Relaxed point defects in Sc2Si2Te3S3 (P1)

Each is one defect in a periodic cell, named by the atoms that it adds and removes. Nearby atoms may have rearranged, and its site needn't be the most stable one. Unless it was free, the lattice is the bulk crystal's, which may come from another functional.

One interstitial Si atom (S15Sc10Si11Te15, charge +3, atomic moments summing to 0.6 μB), loosely relaxed in r2SCAN+rVV10:
51
Lattice="-6.6831 4.2333 -7.0063 -0.0143 11.3855 -0.0001 9.863 -1.4602 -7.0058" pbc="T T T"
Si 2.95 2.793 -13.001
S 1.97 4.649 -12.509
S 1.975 12.292 -12.528
Te 1.998 8.477 -12.085
Si -0.78 10.009 -10.085
Te -2.301 8.008 -9.215
Te -2.359 11.909 -9.215
Te 4.347 7.913 -9.068
Te 4.325 11.948 -9.108
Te 0.963 2.252 -9.046
Te 7.64 2.275 -9.042
Te 0.934 6.248 -9.04
Te 7.611 6.237 -9.044
S -2.497 4.236 -8.566
S 4.157 4.25 -8.578
S 7.539 9.938 -8.625
S 0.87 9.959 -8.416
Si -0.355 4.239 -8.272
Si 6.302 4.256 -8.299
Si -3.741 9.941 -8.342
Si 3.132 9.941 -8.324
Sc 6.574 0.449 -7.064
Sc 3.171 6.144 -7.064
Sc 6.594 8.09 -7.062
Sc 3.244 2.332 -7.035
Sc 9.839 2.309 -6.991
Sc -3.418 6.108 -6.961
Sc -0.095 7.956 -6.894
Sc -0.062 11.952 -6.888
Sc -3.444 13.781 -6.919
Si -3.58 9.945 -6.071
Si 6.392 4.124 -6.045
Si -0.307 4.248 -6.014
Si 3.004 9.941 -6.044
S -4.539 8.069 -5.577
S -4.57 11.799 -5.562
S 5.361 2.306 -5.537
S -1.298 2.383 -5.488
S 5.387 6.021 -5.477
S -1.301 6.108 -5.49
S 2.053 8.056 -5.542
S 2.059 11.81 -5.506
Te 2.026 4.248 -5.15
Te 5.343 9.939 -5.157
Te -4.576 4.278 -5.061
Te -1.277 9.962 -5.133
Te 1.094 2.026 -2.027
Te 1.098 9.393 -2.026
S 0.839 5.691 -1.625
Si -0.192 11.399 -1.25
Sc -0.033 7.619 -0.024

One interstitial Si atom (S15Sc10Si11Te15, charge -1, atomic moments summing to 0.5 μB), loosely relaxed in r2SCAN+rVV10:
51
Lattice="-6.6831 4.2333 -7.0063 -0.0143 11.3855 -0.0001 9.863 -1.4602 -7.0058" pbc="T T T"
S 2 5.227 -12.996
Si 2.899 2.521 -12.694
S 1.976 11.943 -12.57
Te 2.025 8.537 -12.18
Si 1.53 3.868 -11.374
Te 7.604 2.291 -9.203
Te 7.586 6.22 -9.068
Te -2.249 11.931 -9.06
Te 4.254 11.883 -9.057
Te 0.998 6.171 -9.03
Te -2.28 7.92 -9.048
Te 4.328 7.93 -9.029
Te 1.02 2.187 -8.894
S -2.438 4.22 -8.596
S 4.158 4.189 -8.59
S 0.851 9.881 -8.575
S 7.487 9.908 -8.515
Si -3.559 9.949 -8.35
Si 6.304 4.214 -8.323
Si -0.325 4.207 -8.237
Si 2.983 9.889 -8.248
Sc 6.541 0.486 -7.079
Sc 3.233 6.105 -7.051
Sc 3.252 2.264 -6.974
Sc -3.428 6.135 -7.038
Sc -0.091 7.981 -6.995
Sc 6.547 8.005 -6.99
Sc -0.097 11.765 -6.957
Sc -3.391 13.694 -7.027
Si 6.371 4.226 -6.057
Si -3.59 9.912 -6.088
Si -0.295 4.207 -5.984
Si 3.01 9.856 -5.984
S 5.345 6.069 -5.555
S -4.608 8.077 -5.63
S -4.566 11.766 -5.578
S -1.252 2.316 -5.524
S 5.372 2.372 -5.538
S -1.288 6.067 -5.513
S 2.025 7.963 -5.539
S 2.039 11.738 -5.511
Te -4.495 4.196 -5.139
Te 2.055 4.207 -5.128
Te -1.296 9.88 -5.094
Te 5.382 9.958 -5.095
Te 1.078 1.892 -2.021
Te 1.059 9.528 -1.963
S 1.03 5.82 -1.821
Si -0.288 11.432 -0.981
Sc 0.036 4.01 -0.307
Sc 0.008 7.572 -0.123

One interstitial Te atom (S15Sc10Si10Te16, charge +2), loosely relaxed in r2SCAN+rVV10:
51
Lattice="-6.6831 4.2333 -7.0063 -0.0143 11.3855 -0.0001 9.863 -1.4602 -7.0058" pbc="T T T"
Si 2.956 2.804 -13.093
S 1.99 4.686 -12.577
S 1.941 12.337 -12.572
Te 2.005 8.521 -12.22
Te -2.639 8.04 -9.575
Te 0.919 6.219 -9.165
Te 7.62 2.244 -9.08
Te 7.572 6.291 -9.08
Te 4.291 8.007 -9.074
Te -2.267 12.018 -9.149
Te 1.004 2.374 -9.018
S 1.016 10.268 -9.026
Te 4.361 11.994 -9.027
S 7.384 9.973 -8.656
S -2.443 4.295 -8.609
S 4.149 4.293 -8.637
Si 6.291 4.224 -8.356
Si -3.612 10.082 -8.426
Si 2.97 10.025 -8.341
Si -0.338 4.297 -8.182
Te -0.748 7.871 -7.572
Sc 0 11.725 -7.205
Sc 9.78 2.307 -7.08
Sc -3.309 6.249 -7.139
Sc 3.239 6.214 -7.089
Sc 6.513 0.49 -7.022
Sc 3.244 2.354 -7.049
Sc 9.811 6.261 -7.019
Sc 6.479 8.128 -7.028
Sc -3.335 13.741 -7.032
Si 6.346 4.293 -6.094
Si -3.611 9.933 -6.13
Si 2.954 9.988 -6.051
Si -0.359 4.147 -5.893
S -4.588 8.082 -5.674
S -1.22 2.204 -5.592
S 5.37 2.429 -5.572
S 5.349 6.15 -5.598
S -4.575 11.817 -5.642
S 2.036 8.056 -5.509
S 1.991 11.846 -5.545
Te -4.576 4.302 -5.23
Te 2.029 4.324 -5.161
Te -1.333 9.987 -5.105
Te 5.296 9.996 -5.129
S -1.477 5.714 -4.963
Sc 0.152 7.313 -3.873
Te 1.034 2.02 -2.111
Te 1.075 9.534 -2.075
S 0.908 5.875 -1.759
Si -0.369 11.48 -1.342

One interstitial Te atom (S15Sc10Si10Te16, charge +4), loosely relaxed in r2SCAN+rVV10:
51
Lattice="-6.6831 4.2333 -7.0063 -0.0143 11.3855 -0.0001 9.863 -1.4602 -7.0058" pbc="T T T"
Sc 3.156 6.545 -13.977
Si 2.986 2.795 -13.03
S 1.985 12.303 -12.595
S 1.997 4.637 -12.532
Te 1.948 8.492 -12.111
Te -0.528 10.149 -10.137
Te -2.473 7.921 -9.302
Te -2.592 11.969 -9.302
Te 4.366 7.926 -9.165
Te 7.685 2.228 -9.098
Te 7.644 6.225 -9.118
Te 0.829 6.255 -9.061
Te 4.35 11.928 -9.137
Te 0.934 2.2 -8.998
S 4.174 4.211 -8.708
S 7.647 9.956 -8.71
S -2.528 4.22 -8.53
Si 6.329 4.224 -8.43
Si -3.794 9.913 -8.372
Si -0.387 4.215 -8.256
Si 3.239 9.924 -8.268
S 0.981 9.92 -8.116
Sc 3.18 6.116 -7.23
Sc 6.617 8.091 -7.172
Sc 6.616 0.439 -7.109
Sc 3.296 2.328 -7.087
Sc -3.364 6.112 -6.881
Sc -3.412 13.75 -6.865
Sc -0.012 7.889 -6.751
Sc 0.07 11.966 -6.717
Si 6.372 4.134 -6.18
Si -3.583 9.94 -6.095
Si -0.288 4.22 -5.999
Si 3.126 9.907 -5.986
S 5.33 6.035 -5.752
S 5.394 2.31 -5.602
S -4.539 8.071 -5.565
S -4.579 11.778 -5.559
S 2.169 7.997 -5.532
S -1.276 2.366 -5.431
S -1.274 6.064 -5.406
S 2.207 11.797 -5.429
Te 2.073 4.263 -5.238
Te 5.47 9.914 -5.161
Te -1.285 9.946 -5.136
Te -4.564 4.258 -5.042
Te 1.154 9.336 -2.058
Te 1.183 2.104 -2.042
S 0.789 5.663 -1.617
Si -0.09 11.401 -1.288
Sc -0.04 7.614 -0.034

One interstitial Te atom (S15Sc10Si10Te16, charge -2), relaxed in r2SCAN+rVV10:
51
Lattice="-6.6831 4.2333 -7.0063 -0.0143 11.3855 -0.0001 9.863 -1.4602 -7.0058" pbc="T T T"
Sc 3.107 10.396 -13.65
Si 3.059 2.981 -13.203
S 1.867 12.597 -12.953
S 2.12 4.75 -12.541
Te 1.904 8.056 -12.223
Te 2.157 10.909 -10.868
Te 7.677 2.289 -9.092
Te 4.319 7.871 -9.129
Te 0.988 2.243 -8.992
Te 0.954 6.205 -8.964
Te -2.305 7.93 -8.991
Te -2.307 11.932 -9.026
Te 7.694 6.18 -8.927
Te 4.506 12.037 -8.836
S 7.479 10.034 -8.7
S -2.435 4.2 -8.552
S 4.161 4.231 -8.594
Si 2.935 9.939 -8.611
Si 6.302 4.216 -8.277
Si -0.31 4.212 -8.19
S 0.625 9.829 -8.238
Si -3.589 9.943 -8.237
Sc 6.433 8.077 -7.166
Sc 3.259 6.144 -7.06
Sc 6.645 0.529 -6.974
Sc 3.229 2.316 -6.995
Sc -3.386 6.126 -7.038
Sc -3.395 13.668 -6.991
Sc -0.124 11.79 -6.938
Sc -0.103 7.941 -6.842
Si 3.011 9.929 -6.283
Si 6.265 4.176 -6.02
Si -3.528 9.901 -5.981
Si -0.301 4.214 -5.935
S 5.362 6.093 -5.566
S -4.544 8.023 -5.575
S 2.125 8.058 -5.59
S 2.062 11.757 -5.592
S -1.275 2.339 -5.462
S 5.307 2.339 -5.474
S -1.339 6.037 -5.417
S -4.45 11.769 -5.428
Te 5.32 9.947 -5.243
Te -4.583 4.21 -5.135
Te 2.054 4.285 -5.107
Te -1.257 9.89 -4.982
Te 1.146 1.994 -2.185
Te 1.045 9.349 -1.909
S 0.975 5.798 -1.514
Si -0.25 11.446 -1.428
Sc 0.051 3.815 -0.17

One interstitial Te atom (S15Sc10Si10Te16, charge +3, atomic moments summing to 0.6 μB), loosely relaxed in r2SCAN+rVV10:
51
Lattice="-6.6831 4.2333 -7.0063 -0.0143 11.3855 -0.0001 9.863 -1.4602 -7.0058" pbc="T T T"
Si 2.926 2.801 -13.098
S 1.958 4.679 -12.593
S 1.925 12.33 -12.574
Te 1.997 8.522 -12.212
Te -2.572 7.977 -9.446
Te 1.002 6.148 -9.246
Te 7.613 2.246 -9.111
Te 7.576 6.288 -9.083
Te 4.283 7.996 -9.087
Te -2.268 12.002 -9.14
Te 4.299 11.989 -9.06
Te 1.011 2.37 -9.027
S 0.973 10.251 -8.948
S 7.379 9.964 -8.684
S -2.461 4.311 -8.594
S 4.157 4.276 -8.642
Si 6.298 4.218 -8.359
Si -3.607 10.067 -8.398
Si 2.993 9.998 -8.311
Si -0.349 4.298 -8.21
Te -0.43 8.015 -7.661
Sc 6.502 0.489 -7.06
Sc 9.763 2.308 -7.073
Sc -3.389 6.213 -7.086
Sc 3.251 6.185 -7.098
Sc -0.038 11.829 -7.114
Sc 3.244 2.362 -7.031
Sc 9.81 6.255 -7.01
Sc 6.474 8.119 -7.033
Sc -3.36 13.738 -7.03
Si 6.343 4.287 -6.096
Si -3.632 9.929 -6.111
Si 2.96 9.996 -6.024
Si -0.344 4.178 -5.927
S -1.246 2.259 -5.563
S 5.367 2.42 -5.577
S 5.344 6.142 -5.599
S -4.614 8.082 -5.645
S -4.577 11.816 -5.615
S 2.015 8.059 -5.537
S 1.993 11.852 -5.522
Te -4.613 4.284 -5.213
Te -1.311 9.949 -5.164
Te 2.023 4.337 -5.134
S -1.484 5.817 -5.124
Te 5.303 9.996 -5.134
Sc 0.15 7.299 -3.855
Te 1.024 2.026 -2.1
Te 1.077 9.526 -2.084
S 0.914 5.854 -1.754
Si -0.375 11.469 -1.35

One interstitial Te atom (S15Sc10Si10Te16, charge -1, atomic moments summing to 0.6 μB), loosely relaxed in r2SCAN+rVV10:
51
Lattice="-6.6831 4.2333 -7.0063 -0.0143 11.3855 -0.0001 9.863 -1.4602 -7.0058" pbc="T T T"
Sc 3.15 10.411 -13.74
Si 3.055 3 -13.196
S 1.896 12.598 -12.898
S 2.082 4.774 -12.563
Te 1.857 8.091 -12.185
Te 2.152 10.663 -10.881
Te 7.666 2.302 -9.087
Te 4.329 7.875 -9.1
Te 0.992 2.23 -9.001
Te 0.961 6.196 -8.955
Te -2.283 7.941 -8.995
Te -2.299 11.933 -9.026
Te 7.694 6.191 -8.947
Te 4.446 12.011 -8.892
S 7.484 10.03 -8.702
S -2.44 4.206 -8.566
S 4.155 4.233 -8.599
Si 2.945 9.913 -8.526
Si 6.296 4.234 -8.292
Si -0.318 4.201 -8.208
S 0.654 9.82 -8.215
Si -3.58 9.946 -8.246
Sc 6.468 8.1 -7.163
Sc 6.618 0.519 -7.022
Sc 3.203 2.317 -7.004
Sc -3.372 6.138 -7.042
Sc 3.252 6.146 -7.043
Sc -3.386 13.685 -6.995
Sc -0.121 11.793 -6.929
Sc -0.099 7.929 -6.818
Si 3.019 9.926 -6.21
Si 6.214 4.195 -6.039
Si -3.528 9.907 -5.989
Si -0.299 4.197 -5.949
S -4.554 8.037 -5.573
S 2.064 11.764 -5.569
S -1.279 2.335 -5.453
S 5.301 2.328 -5.51
S 5.363 6.107 -5.541
S 2.128 8.05 -5.549
S -4.452 11.784 -5.46
S -1.328 6.023 -5.422
Te 5.342 9.957 -5.227
Te -4.58 4.247 -5.138
Te 2.055 4.275 -5.111
Te -1.261 9.894 -4.98
Te 1.151 2.02 -2.187
Te 1.05 9.375 -1.931
S 0.974 5.802 -1.525
Si -0.241 11.468 -1.423
Sc 0.068 3.817 -0.171

One interstitial S atom (S16Sc10Si10Te15, charge +2), relaxed in r2SCAN+rVV10:
51
Lattice="-6.6831 4.2333 -7.0063 -0.0143 11.3855 -0.0001 9.863 -1.4602 -7.0058" pbc="T T T"
Si 3.045 2.808 -12.963
S 2.018 4.673 -12.556
S 2.047 12.293 -12.564
Te 2.006 8.521 -12.212
Te 1.048 6.193 -9.168
Te -2.278 7.932 -9.243
Te -2.319 11.946 -9.216
Te 1.051 2.245 -9.145
Te 7.647 2.292 -9.077
Te 7.759 6.083 -9.055
Te 4.36 11.914 -9.064
Te 4.339 7.932 -9.011
S -2.412 4.231 -8.718
S 4.077 4.242 -8.672
S 0.909 9.923 -8.738
Si -3.635 9.928 -8.571
Si -0.278 4.228 -8.385
S 7.574 10 -8.386
Si 6.154 4.153 -8.339
Si 3.02 9.945 -8.322
Sc -3.341 6.142 -7.188
Sc -0.067 7.991 -7.227
Sc -0.099 11.814 -7.213
Sc 3.18 2.308 -7.061
Sc -3.307 13.745 -7.114
Sc 3.186 6.168 -7.042
Sc -6.525 11.883 -7.004
Sc 6.505 0.589 -6.949
Sc 6.516 8.017 -6.898
Si -3.534 9.898 -6.341
Si -0.261 4.235 -6.125
Si 6.347 4.307 -6.071
Si 2.96 9.936 -6.067
S -1.374 9.853 -5.974
S -1.247 6.114 -5.67
S -4.453 8.067 -5.677
S -1.208 2.333 -5.641
S 5.342 2.447 -5.572
S 1.968 8.068 -5.604
S -4.385 11.762 -5.635
S 1.943 11.783 -5.596
S 5.339 6.128 -5.537
Te 2.041 4.242 -5.172
Te -4.462 4.277 -5.16
Te 5.305 9.987 -5.147
Te -2.226 9.974 -3.435
Te 1.059 2.035 -2.135
Te 1.16 9.43 -2.056
S 0.895 5.717 -1.679
Si -0.054 11.424 -1.198
Sc 0.037 3.809 -0.057

One interstitial S atom (S16Sc10Si10Te15, charge +4), relaxed in r2SCAN+rVV10:
51
Lattice="-6.6831 4.2333 -7.0063 -0.0143 11.3855 -0.0001 9.863 -1.4602 -7.0058" pbc="T T T"
Sc 3.138 10.288 -13.894
Si 3.062 2.676 -12.976
S 2.062 4.553 -12.581
S 2.042 12.239 -12.481
Te 2.027 8.362 -12.063
Te -2.184 7.988 -9.175
Te 7.614 2.25 -9.027
Te 7.621 6.223 -8.967
Te 4.381 7.988 -9.03
Te 4.329 11.91 -9.03
Te 0.979 2.166 -8.888
Te 0.948 6.235 -8.928
S 7.51 9.898 -8.626
S 4.184 4.21 -8.53
S -2.384 4.07 -8.434
S 0.859 9.951 -8.417
Si 6.331 4.23 -8.202
Si 3.014 9.935 -8.24
Si -0.247 4.187 -8.126
S -2.422 11.404 -7.719
Sc -3.309 6.154 -7.132
Sc 3.338 6.165 -7.102
Sc 6.586 0.444 -7.04
Sc 3.335 2.268 -6.98
Sc 6.578 8.005 -6.959
Sc -0.115 8.068 -6.916
Sc 0.049 11.847 -6.755
Sc -3.3 13.687 -6.66
S -4.342 8.313 -5.957
Si 3.202 10.046 -5.988
Si -3.397 10.245 -6.026
Si 6.363 4.191 -5.931
Si -0.373 4.303 -5.859
S 5.401 2.31 -5.485
S 5.365 6.084 -5.456
S 2.174 8.118 -5.494
S -1.32 6.179 -5.438
S 2.185 11.83 -5.36
S -1.157 2.389 -5.268
S -4.637 11.806 -5.315
Te 2.041 4.36 -5.066
Te -4.521 4.393 -5.045
Te 5.497 9.973 -5.041
Te -1.188 9.932 -4.898
Te 3.32 7.721 -3.114
Si 2.52 5.269 -2.66
Te 1.141 1.954 -2.116
Te 1.234 9.318 -1.785
S 0.723 5.635 -1.64
Si -0.277 11.508 -1.279
Sc 0.002 3.701 -0.029

One interstitial S atom (S16Sc10Si10Te15, charge -2), loosely relaxed in r2SCAN+rVV10:
51
Lattice="-6.6831 4.2333 -7.0063 -0.0143 11.3855 -0.0001 9.863 -1.4602 -7.0058" pbc="T T T"
Sc 3.365 10.283 -13.688
Sc 3.347 6.706 -13.64
Si 3.039 2.784 -12.974
S 2.011 4.617 -12.432
S 2.048 12.298 -12.437
S 4.241 8.525 -12.056
Te 1.529 8.505 -12.039
Te 1.02 2.219 -9.148
Te 1.021 6.279 -9.113
Te -2.31 8.045 -9.132
Te -2.336 11.876 -9.138
Te 4.374 11.88 -9.086
Te 7.664 2.275 -8.903
S -2.325 4.286 -8.932
Te 7.647 6.198 -8.89
Te 4.391 7.912 -8.87
S 4.096 4.23 -8.683
S 0.895 9.933 -8.631
S 7.462 9.895 -8.465
Si -0.246 4.25 -8.445
Si 6.224 4.228 -8.275
Si 3.025 9.93 -8.291
Si -3.659 9.956 -8.193
Sc -3.353 6.064 -7.31
Sc -3.353 13.871 -7.319
Sc 3.173 2.292 -7.133
Sc 3.139 6.14 -7.058
Sc -0.145 8.042 -7.087
Sc -0.153 11.845 -7.116
Sc 6.591 0.46 -6.976
Sc 6.584 7.949 -6.88
Si -0.244 4.245 -6.19
Si 6.021 4.208 -6.036
Si 2.97 9.94 -6.039
Si -3.662 9.975 -5.914
S -4.123 12.232 -5.767
S -1.239 2.417 -5.712
S -1.237 6.071 -5.694
S -4.134 7.705 -5.746
S 5.164 2.275 -5.557
S 1.975 8.068 -5.584
S 1.973 11.804 -5.588
S 5.149 6.109 -5.509
Te 2.025 4.212 -5.196
Te -4.45 4.271 -5.232
Te -1.253 9.96 -5.17
Te 5.305 9.932 -5.146
Te 0.949 2.037 -2.018
Te 0.965 9.377 -2.016
S 0.903 5.702 -1.531
Si -0.255 11.391 -1.221

One interstitial S atom (S16Sc10Si10Te15, charge +3, atomic moments summing to 0.6 μB), relaxed in r2SCAN+rVV10:
51
Lattice="-6.6831 4.2333 -7.0063 -0.0143 11.3855 -0.0001 9.863 -1.4602 -7.0058" pbc="T T T"
Si 3.055 2.804 -13.021
S 2.027 4.66 -12.596
S 2.065 12.286 -12.594
Te 2.016 8.522 -12.219
Te -2.247 7.939 -9.256
Te -2.287 11.977 -9.258
Te 1.057 2.244 -9.146
Te 7.659 2.311 -9.071
Te 7.763 5.959 -9.12
Te 1.048 6.246 -9.131
Te 4.389 11.917 -9.087
Te 4.243 7.895 -9.017
S -2.384 4.265 -8.745
S 0.909 9.942 -8.747
S 4.053 4.229 -8.649
Si -3.592 9.951 -8.625
Si -0.248 4.239 -8.386
S 7.613 9.995 -8.399
Si 6.124 4.133 -8.293
Si 3.007 9.996 -8.324
Sc -3.304 6.162 -7.189
Sc -0.082 8.051 -7.17
Sc -0.098 11.816 -7.188
Sc -3.302 13.771 -7.187
Sc 3.173 2.292 -7.052
Sc 3.162 6.109 -6.969
Sc -6.614 8.045 -7.048
Sc -6.51 11.871 -7.018
Sc 6.496 0.608 -6.939
Sc 6.525 7.965 -6.838
Si -3.429 9.942 -6.404
Si -0.267 4.242 -6.126
Si 2.981 9.927 -6.063
Si 6.34 4.267 -6.038
S -1.324 9.929 -5.864
S -1.236 2.351 -5.662
S -1.234 6.127 -5.66
S -4.378 8.136 -5.673
S -4.348 11.776 -5.677
S 1.994 8.064 -5.593
S 1.973 11.775 -5.585
S 5.329 2.413 -5.535
S 5.337 6.103 -5.504
Te -4.462 4.281 -5.206
Te 5.335 9.968 -5.159
Te 2.027 4.205 -5.139
Te -2.759 9.918 -3.213
Te 1.066 9.386 -2.186
Te 1.092 2.062 -2.147
S 0.924 5.718 -1.669
Si 0.008 11.415 -1.268

One interstitial S atom (S16Sc10Si10Te15, charge -1, atomic moments summing to 0.6 μB), loosely relaxed in r2SCAN+rVV10:
51
Lattice="-6.6831 4.2333 -7.0063 -0.0143 11.3855 -0.0001 9.863 -1.4602 -7.0058" pbc="T T T"
Sc 3.316 6.703 -13.661
Sc 3.318 10.293 -13.717
Si 2.996 2.782 -12.982
S 2.012 4.619 -12.418
S 2.036 12.299 -12.428
S 4.222 8.535 -12.082
Te 1.533 8.513 -12.027
Te 1.03 2.214 -9.147
Te 1.028 6.289 -9.113
Te -2.298 8.061 -9.127
Te -2.321 11.857 -9.138
Te 4.374 11.879 -9.072
S -2.315 4.282 -8.972
Te 7.677 2.28 -8.899
Te 7.648 6.196 -8.895
Te 4.386 7.915 -8.88
S 4.101 4.229 -8.677
S 0.894 9.933 -8.622
Si -0.228 4.251 -8.456
S 7.467 9.897 -8.468
Si 6.231 4.227 -8.275
Si 3.026 9.929 -8.281
Si -3.669 9.958 -8.181
Sc -3.314 6.066 -7.376
Sc -3.314 13.861 -7.392
Sc 3.18 2.296 -7.119
Sc 3.147 6.137 -7.051
Sc -0.123 8.046 -7.069
Sc -0.126 11.845 -7.101
Sc 6.584 0.46 -6.97
Sc 6.572 7.951 -6.89
Si -0.246 4.243 -6.2
Si 6.017 4.204 -6.034
Si 2.971 9.938 -6.027
Si -3.635 9.96 -5.877
S -4.188 12.281 -5.762
S -1.254 2.417 -5.728
S -1.252 6.068 -5.71
S -4.17 7.657 -5.745
S 1.98 8.064 -5.567
S 1.978 11.804 -5.569
S 5.172 2.278 -5.535
S 5.159 6.103 -5.497
Te 2.015 4.213 -5.183
Te -4.454 4.263 -5.214
Te 5.306 9.925 -5.133
Te -1.248 9.97 -5.127
Te 0.958 2.04 -2.023
Te 0.972 9.379 -2.027
S 0.907 5.701 -1.528
Si -0.252 11.392 -1.232

Sc in place of one Si atom (S15Sc11Si9Te15, charge +1), loosely relaxed in r2SCAN+rVV10:
50
Lattice="-6.6831 4.2333 -7.0063 -0.0143 11.3855 -0.0001 9.863 -1.4602 -7.0058" pbc="T T T"
S 2.146 12.55 -12.786
S 2.112 4.452 -12.75
Te 1.906 8.527 -12.146
Sc 3.069 2.85 -10.987
Te 0.988 6.233 -9.161
Te 4.273 11.921 -9.16
Te 7.703 2.215 -9.055
Te 0.913 2.252 -9.063
Te -2.355 7.93 -9.072
Te 4.334 7.976 -9.109
Te -2.372 11.927 -9.063
Te 7.642 6.246 -9.05
S 4.162 4.18 -8.757
S 0.817 9.938 -8.675
S -2.475 4.242 -8.605
Si 6.352 4.205 -8.395
Si 2.941 9.925 -8.371
S 7.501 9.926 -8.432
Si -0.364 4.315 -8.323
Si -3.615 9.922 -8.257
Si 9.404 9.924 -7.373
Sc 3.191 6.186 -7.124
Sc -0.105 8.023 -7.086
Sc 6.551 0.465 -7.045
Sc 3.21 2.3 -7.04
Sc -3.359 6.171 -6.985
Sc 6.506 8.023 -7.005
Sc -6.643 8.086 -6.981
Sc -6.637 11.801 -7.043
Sc -0.139 11.783 -7.042
Sc -3.387 13.691 -6.983
Si -0.242 4.238 -6.066
Si 6.291 4.239 -6.121
Si 3.006 9.954 -6.106
Si -3.569 9.924 -5.993
S -1.169 2.343 -5.587
S 5.325 2.36 -5.606
S -1.169 6.125 -5.555
S 5.29 6.088 -5.609
S 2.044 8.064 -5.635
S 2.014 11.805 -5.589
S -4.546 8.067 -5.475
S -4.555 11.774 -5.483
Te 2.091 4.252 -5.191
Te -4.313 4.249 -5.124
Te -1.222 9.916 -5.112
Te 5.301 9.974 -5.148
Te 0.963 1.811 -1.692
Te 0.966 9.604 -1.737
S 0.937 5.687 -1.593

Sc in place of one Si atom (S15Sc11Si9Te15, charge +3), loosely relaxed in r2SCAN+rVV10:
50
Lattice="-6.6831 4.2333 -7.0063 -0.0143 11.3855 -0.0001 9.863 -1.4602 -7.0058" pbc="T T T"
Sc 3.273 10.343 -13.868
Sc 3.305 6.574 -13.717
Si 2.92 2.763 -12.957
S 1.954 12.263 -12.488
S 1.972 4.623 -12.446
Te 1.967 8.503 -11.996
Te 0.851 2.264 -9.085
Sc 5.644 3.345 -9.145
Te 0.84 6.339 -9.053
Te 4.331 7.997 -9.062
Te 4.322 11.971 -9.065
Te -2.343 7.93 -8.99
Te -2.311 11.901 -9.016
S 3.596 4.383 -8.735
Te 7.409 5.683 -8.609
S 7.501 9.761 -8.626
S 0.86 9.981 -8.619
S -2.533 4.288 -8.473
Si -0.357 4.304 -8.256
Si 2.978 9.943 -8.286
Si -3.581 9.933 -8.158
Sc 6.719 0.362 -7.183
Sc 3.048 2.445 -7.116
Sc 3.117 6.248 -7.063
Sc -0.057 8.112 -6.963
Sc -0.088 11.856 -7.003
Sc -3.341 13.663 -6.962
Sc -3.216 6.223 -6.855
Sc 6.472 8.048 -6.944
S 5.641 2.74 -6.597
Si 6.619 4.692 -6.366
Si -0.234 4.27 -5.992
Si 3.045 10.042 -6.029
Si -3.496 9.958 -5.897
S 5.313 6.146 -5.56
S -1.208 2.391 -5.514
S 2.078 8.155 -5.531
S 2.066 11.902 -5.537
S -1.176 6.146 -5.403
S -4.431 8.049 -5.355
S -4.509 11.809 -5.39
Te 5.379 10.096 -5.157
Te -4.552 4.261 -5.105
Te 2.1 4.325 -5.076
Te -1.178 9.97 -5.006
Te 0.899 1.975 -2.148
Te -1.54 3.386 -2.068
Te 1.082 9.304 -1.968
S 0.956 5.642 -1.391
Si -0.248 11.254 -1.221

Sc in place of one Si atom (S15Sc11Si9Te15, charge -1), loosely relaxed in r2SCAN+rVV10:
50
Lattice="-6.6831 4.2333 -7.0063 -0.0143 11.3855 -0.0001 9.863 -1.4602 -7.0058" pbc="T T T"
Sc 3.178 6.559 -13.952
S 1.854 12.018 -12.562
S 1.889 4.844 -12.52
Te 1.932 8.478 -12.129
Sc 2.849 2.71 -11.655
Te 1 2.309 -9.119
Te 7.615 6.222 -9.063
Te 0.999 6.255 -9.115
Te -2.303 7.971 -9.06
Te 4.34 7.985 -9.086
Te -2.344 11.908 -9.063
Te 4.295 11.936 -9.131
Te 7.684 2.246 -9.034
S 4.166 4.223 -8.686
S 0.85 9.951 -8.663
S -2.454 4.249 -8.629
Si 2.979 9.948 -8.357
Si 6.326 4.22 -8.342
Si -0.341 4.304 -8.347
Si -3.64 9.928 -8.265
S 7.592 9.92 -8.291
Sc 3.243 2.33 -7.066
Sc 3.223 6.178 -7.108
Sc -0.093 8.035 -7.076
Sc -0.109 11.831 -7.104
Sc 6.592 0.461 -7.006
Sc 9.841 6.117 -7.017
Sc -3.373 6.166 -7.018
Sc 6.536 8.008 -6.989
Sc -3.399 13.706 -6.997
Si -0.24 4.248 -6.089
Si 6.308 4.237 -6.072
Si 3.01 9.96 -6.093
Si -3.578 9.932 -6.004
S -1.155 2.347 -5.612
S 5.3 2.381 -5.582
S -1.163 6.134 -5.576
S 5.277 6.069 -5.575
S 2.044 8.083 -5.609
S 2.019 11.821 -5.609
S -4.525 8.067 -5.483
S -4.56 11.777 -5.489
Te 2.075 4.256 -5.187
Te -1.222 9.965 -5.152
Te -4.285 4.26 -5.134
Te 5.295 9.961 -5.132
Te 1.011 1.848 -1.769
Te 1.017 9.544 -1.779
S 0.923 5.677 -1.574
Si -0.22 11.382 -0.372
